Relaxed surfaces of LaReIrSi2 (I-4m2)

Miller indices refer to the conventional cell with roughly a = 4.2 Å, c = 10.3 Å. A slab's termination, or an adsorbate's site, needn't be the most stable one. Unless it was free, the lattice is the bulk crystal's, which may come from another functional.

A (001) slab (6 Ir, 6 La, 6 Re and 12 Si atoms), relaxed in r2SCAN:
30
Lattice="6.0118 0 0 0 6.0118 0 0 0 30.6915" pbc="T T F"
La 0 0 8.162
Si 3.006 0 9.216
Si 0 3.006 9.217
Re 1.535 1.534 10.342
Re 4.477 4.477 10.342
Ir 4.485 1.526 10.361
Ir 1.526 4.486 10.361
Si 0 0 11.454
Si 3.006 3.006 11.539
La 3.006 0 12.822
La 0 3.006 12.819
Si 0 0 14.199
Si 3.006 3.006 14.22
Ir 1.501 1.503 15.346
Re 4.51 1.503 15.346
Re 1.501 4.509 15.346
Ir 4.511 4.509 15.346
Si 3.006 0 16.472
Si 0 3.006 16.492
La 0 0 17.873
La 3.006 3.006 17.869
Si 3.006 0 19.153
Si 0 3.006 19.237
Re 1.535 1.472 20.35
Ir 4.485 1.48 20.331
Ir 1.526 4.532 20.331
Re 4.477 4.54 20.35
Si 0 0 21.475
Si 3.006 3.006 21.475
La 0 3.006 22.53

A (001) slab (3 Ir, 3 La, 3 Re and 6 Si atoms), relaxed in r2SCAN with the first 5 atoms held:
15
Lattice="4.251 0 0 0 4.251 0 0 0 29.3203" pbc="T T F"
La 2.125 2.125 12.837
Si 0 0 14.208
Re 2.125 0 15.346
Ir 0 2.125 15.346
Si 2.125 2.125 16.483
La 0 0 8.075
Si 2.125 2.125 9.125
Ir 2.125 0 10.331
Re 0 2.125 10.303
Si 0 0 11.479
La 0 0 17.888
Si 2.125 2.125 19.232
Ir 2.125 0 20.298
Re 0 2.125 20.372
Si 0 0 21.374
